Relaxed point defects in TiMn2O6 (P42/mnm)

Each is one defect in a periodic cell, named by the atoms that it adds and removes. Nearby atoms may have rearranged, and its site needn't be the most stable one. Unless it was free, the lattice is the bulk crystal's, which may come from another functional.

One O vacancy (Mn24O71Ti12), relaxed in r2SCAN+U:
107
Lattice="-4.4643 8.9285 0 -8.9285 4.4643 -8.7238 -8.9285 4.4643 8.7238" pbc="T T T"
O -9.722 5.417 -7.301
Mn -11.157 6.71 -7.277
O -12.442 12.601 -7.301
O -12.063 10.297 -5.854
O -14.726 12.06 -5.896
Mn -8.881 4.512 -5.828
O -7.565 5.826 -5.783
O -10.292 7.593 -5.842
Mn -8.941 8.923 -5.817
O -9.74 5.342 -4.39
Ti -11.165 6.688 -4.365
O -12.55 8.084 -4.368
O -8.094 8.09 -4.355
O -14.231 9.763 -4.369
O -9.772 9.77 -4.359
Ti -15.57 11.215 -4.386
Ti -11.168 11.156 -4.365
O -12.514 12.58 -4.39
O -14.673 12.111 -3.029
O -5.817 3.113 -2.886
Mn -8.915 4.476 -2.934
Mn -4.469 4.461 -2.906
O -7.575 5.819 -2.878
O -14.727 7.566 -2.884
O -10.278 7.575 -2.887
Mn -13.395 8.916 -2.905
Mn -8.93 8.924 -2.905
O -12.055 10.279 -2.889
O -7.559 10.258 -2.869
O -16.506 14.729 -2.89
O -3.587 3.572 -1.473
O -9.826 5.324 -1.485
O -5.366 5.335 -1.475
Mn -6.748 6.649 -1.477
Mn -11.157 6.689 -1.46
O -12.496 8.038 -1.483
O -8.059 8.029 -1.473
O -14.29 9.78 -1.469
O -9.815 9.814 -1.475
Mn -15.61 11.171 -1.518
Mn -11.169 11.164 -1.459
O -17.003 12.492 -1.47
O -12.53 12.493 -1.484
O -18.751 14.279 -1.481
Mn -20.075 15.628 -1.449
O -5.865 3.074 0
Ti -4.473 4.459 0
O -7.577 5.817 0
O -3.094 5.877 0
O -14.747 7.51 0
O -10.319 7.529 0
O -5.905 7.488 0
Ti -4.642 8.75 0
Ti -13.379 8.927 0
Ti -8.945 8.929 0
O -12.006 10.321 0
O -7.515 10.3 0
O -14.846 11.937 0
O -19.273 12.037 0
Ti -13.45 13.338 0
Ti -17.846 13.398 0
O -16.463 14.777 0
Mn -20.075 15.628 1.449
O -3.587 3.572 1.473
O -9.826 5.324 1.485
O -5.366 5.335 1.475
Mn -6.748 6.649 1.477
Mn -11.157 6.689 1.46
O -12.496 8.038 1.483
O -8.059 8.029 1.473
O -14.29 9.78 1.469
O -9.815 9.814 1.475
Mn -15.61 11.171 1.517
Mn -11.169 11.164 1.459
O -17.003 12.492 1.47
O -12.53 12.493 1.484
O -18.751 14.279 1.481
O -5.817 3.113 2.885
Mn -8.915 4.476 2.934
Mn -4.469 4.461 2.906
O -7.575 5.819 2.878
O -14.727 7.566 2.884
O -10.278 7.575 2.887
Mn -13.395 8.916 2.904
Mn -8.93 8.924 2.904
O -12.055 10.279 2.888
O -7.559 10.258 2.869
O -16.506 14.729 2.889
O -14.673 12.111 3.029
O -9.74 5.342 4.389
Ti -11.165 6.688 4.365
O -12.551 8.084 4.368
O -8.094 8.09 4.355
O -14.231 9.762 4.368
O -9.772 9.77 4.359
Ti -15.57 11.215 4.385
Ti -11.168 11.156 4.365
O -12.514 12.58 4.39
Mn -8.881 4.512 5.828
O -7.566 5.826 5.783
O -10.292 7.593 5.841
Mn -8.941 8.923 5.817
O -12.063 10.297 5.854
O -14.726 12.06 5.896
O -9.722 5.417 7.3
Mn -11.157 6.71 7.276
O -12.442 12.601 7.301
